Relaxed structures: Nb4GaTe6Se2

One point defect at a time was put into Nb4GaTe6Se2: Nb vacancy (next to 3 Nb, 1 Se and 5 Te); Te-on-Nb antisite (next to 3 Nb, 1 Se and 5 Te); Nb-on-Te antisite (site 2 of 3). The perfect cell has 26 atoms. Its lattice was held, and the atoms relaxed.

Nb4GaTe6Se2 (Imm2), relaxed in r2SCAN:
{"group": "Imm2", "cell": {"a": 7.839, "b": 7.971, "c": 11.035}, "sites": [["Ga", "2a", 0, 0, 0.0132], ["Nb", "4c", 0.1918, 0, 0.6056], ["Nb", "4d", 0, 0.2046, 0.4125], ["Se", "4c", 0.2458, 0, 0.3783], ["Te", "4c", 0.2294, 0.5, 0.3731], ["Te", "4d", 0, 0.275, 0.1428], ["Te", "4d", 0, 0.279, 0.6515]]}

Nb4GaTe6Se2 (Imm2), relaxed in PBEsol:
{"group": "Imm2", "cell": {"a": 7.732, "b": 7.846, "c": 10.876}, "sites": [["Ga", "2a", 0, 0, 0.0115], ["Nb", "4c", 0.195, 0, 0.6062], ["Nb", "4d", 0, 0.2025, 0.4116], ["Se", "4c", 0.2483, 0.5, 0.8769], ["Te", "4c", 0.2257, 0.5, 0.3722], ["Te", "4d", 0, 0.2762, 0.1442], ["Te", "4d", 0, 0.2812, 0.6536]]}

A neutral Nb vacancy (next to 3 Nb, 1 Se and 5 Te) in Nb4GaTe6Se2 (Imm2), 26-atom cell, relaxed in r2SCAN:
25
Lattice="0 7.8393 0 7.9706 0 0 0 0 -11.0349" pbc="T T T"
Nb 2.411 3.872 -10.032
Nb 5.559 3.872 -10.032
Te 0 2.183 -9.773
Se 3.985 5.894 -9.755
Se 3.985 1.896 -9.724
Te 0 5.677 -9.647
Te 1.883 3.95 -7.169
Te 6.088 3.95 -7.169
Te 2.063 0.005 -7.08
Te 5.908 0.005 -7.08
Nb 0 6.169 -6.684
Ga 3.985 4.011 -5.645
Nb 1.45 0.044 -4.443
Nb 6.521 0.044 -4.443
Te 3.985 1.814 -4.158
Se 0 2.021 -4.208
Se 0 5.735 -4.218
Te 3.985 6.122 -4.098
Te 1.814 3.932 -1.679
Te 6.157 3.932 -1.679
Te 2.174 7.825 -1.567
Te 5.797 7.825 -1.567
Nb 3.985 2.351 -1.197
Nb 3.985 5.493 -1.209
Ga 0 0.003 -0.099

A neutral Nb vacancy (next to 3 Nb, 1 Se and 5 Te) in Nb4GaTe6Se2 (Imm2), 26-atom cell, relaxed in PBEsol:
25
Lattice="0 7.7322 0 7.8456 0 0 0 0 -10.8755" pbc="T T T"
Nb 2.376 3.839 -9.891
Nb 5.469 3.839 -9.891
Se 3.923 1.85 -9.57
Te 0 2.18 -9.62
Se 3.923 5.853 -9.57
Te 0 5.582 -9.485
Te 1.819 3.877 -7.063
Te 6.027 3.877 -7.063
Te 2.048 0.023 -7.027
Te 5.797 0.023 -7.027
Nb 0 6.082 -6.559
Ga 3.923 3.949 -5.564
Nb 1.455 0.03 -4.395
Nb 6.39 0.03 -4.395
Te 3.923 1.756 -4.099
Se 0 2.001 -4.137
Se 0 5.649 -4.1
Te 3.923 6.056 -4.027
Te 1.752 3.874 -1.683
Te 6.094 3.874 -1.683
Te 2.16 7.719 -1.554
Te 5.686 7.719 -1.554
Nb 3.923 2.312 -1.192
Nb 3.923 5.419 -1.173
Ga 0 0 -0.091

A neutral Te-on-Nb antisite (next to 3 Nb, 1 Se and 5 Te) in Nb4GaTe6Se2 (Imm2), 26-atom cell, relaxed in r2SCAN:
26
Lattice="0 7.8393 0 7.9706 0 0 0 0 -11.0349" pbc="T T T"
Nb 2.52 4.046 -10.078
Nb 5.451 4.046 -10.078
Te 0 2.353 -9.93
Se 3.985 1.954 -9.773
Se 3.985 6.101 -9.693
Te 0 5.726 -9.582
Te 2.03 4.201 -7.17
Te 5.94 4.201 -7.17
Te 2.11 0.05 -7.109
Te 5.861 0.05 -7.109
Te 0 2.049 -7.053
Nb 0 6.216 -6.566
Ga 3.985 3.766 -5.451
Nb 1.484 7.633 -4.447
Nb 6.486 7.633 -4.447
Se 0 1.825 -4.193
Te 3.985 1.571 -4.102
Se 0 5.604 -4.113
Te 3.985 5.968 -4.075
Te 1.866 3.832 -1.712
Te 6.105 3.832 -1.712
Te 2.135 7.755 -1.545
Te 5.836 7.755 -1.545
Nb 3.985 2.214 -1.245
Nb 3.985 5.466 -1.103
Ga 0 7.821 -0.043

A neutral Te-on-Nb antisite (next to 3 Nb, 1 Se and 5 Te) in Nb4GaTe6Se2 (Imm2), 26-atom cell, relaxed in PBEsol:
26
Lattice="0 7.7322 0 7.8456 0 0 0 0 -10.8755" pbc="T T T"
Nb 2.456 3.97 -9.925
Nb 5.39 3.97 -9.925
Te 0 2.334 -9.787
Se 3.923 1.897 -9.59
Se 3.923 6.018 -9.538
Te 0 5.628 -9.426
Te 1.978 4.15 -7.081
Te 5.868 4.15 -7.081
Te 2.161 0.027 -7.034
Te 5.685 0.027 -7.034
Te 0 1.966 -6.906
Nb 0 6.153 -6.498
Ga 3.923 3.703 -5.382
Nb 1.482 7.553 -4.389
Nb 6.364 7.553 -4.389
Se 0 1.848 -4.083
Se 0 5.536 -4.057
Te 3.923 1.524 -4.022
Te 3.923 5.9 -4.006
Te 1.801 3.793 -1.712
Te 6.044 3.793 -1.712
Te 2.125 7.655 -1.537
Te 5.72 7.655 -1.537
Nb 3.923 2.199 -1.206
Nb 3.923 5.399 -1.103
Ga 0 7.716 -0.048

A neutral Nb-on-Te antisite (site 2 of 3) in Nb4GaTe6Se2 (Imm2), 26-atom cell, relaxed in r2SCAN:
26
Lattice="0 7.8393 0 7.9706 0 0 0 0 -11.0349" pbc="T T T"
Nb 2.349 3.92 -10.269
Nb 5.575 3.92 -9.984
Se 4.007 1.959 -9.752
Se 4.007 5.88 -9.752
Te 0.008 2.161 -9.654
Te 0.008 5.678 -9.654
Te 2.094 0 -7.222
Te 1.876 3.92 -7.152
Te 5.947 0 -7.142
Te 6.125 3.92 -7.074
Nb 0.053 1.699 -6.591
Nb 0.053 6.14 -6.591
Ga 3.952 3.92 -5.583
Nb 1.484 0 -4.53
Nb 6.616 0 -4.457
Te 3.965 1.78 -4.122
Se 0.09 2.113 -4.098
Se 0.09 5.726 -4.098
Te 3.965 6.059 -4.122
Nb 1.769 3.92 -1.795
Te 2.086 0 -1.579
Te 5.78 0 -1.617
Te 6.215 3.92 -1.566
Nb 3.849 2.425 -1.268
Nb 3.849 5.415 -1.268
Ga 7.877 0 -0.104

A neutral Nb-on-Te antisite (site 2 of 3) in Nb4GaTe6Se2 (Imm2), 26-atom cell, relaxed in PBEsol:
26
Lattice="0 7.7322 0 7.8456 0 0 0 0 -10.8755" pbc="T T T"
Nb 2.309 3.866 -10.106
Nb 5.454 3.866 -9.828
Se 3.918 1.886 -9.6
Se 3.918 5.846 -9.6
Te 7.838 2.147 -9.487
Te 7.838 5.586 -9.487
Te 2.113 0 -7.141
Te 1.829 3.866 -7.081
Te 5.805 0 -7.049
Te 6.06 3.866 -6.984
Nb 0.055 1.658 -6.509
Nb 0.055 6.074 -6.509
Ga 3.893 3.866 -5.521
Nb 1.508 0 -4.456
Nb 6.482 0 -4.379
Te 3.932 1.726 -4.064
Te 3.932 6.006 -4.064
Se 0.111 2.093 -4.02
Se 0.111 5.639 -4.02
Nb 1.695 3.866 -1.799
Te 2.074 0 -1.567
Te 5.646 0 -1.59
Te 6.165 3.866 -1.542
Nb 3.79 2.39 -1.256
Nb 3.79 5.343 -1.256
Ga 7.751 0 -0.094
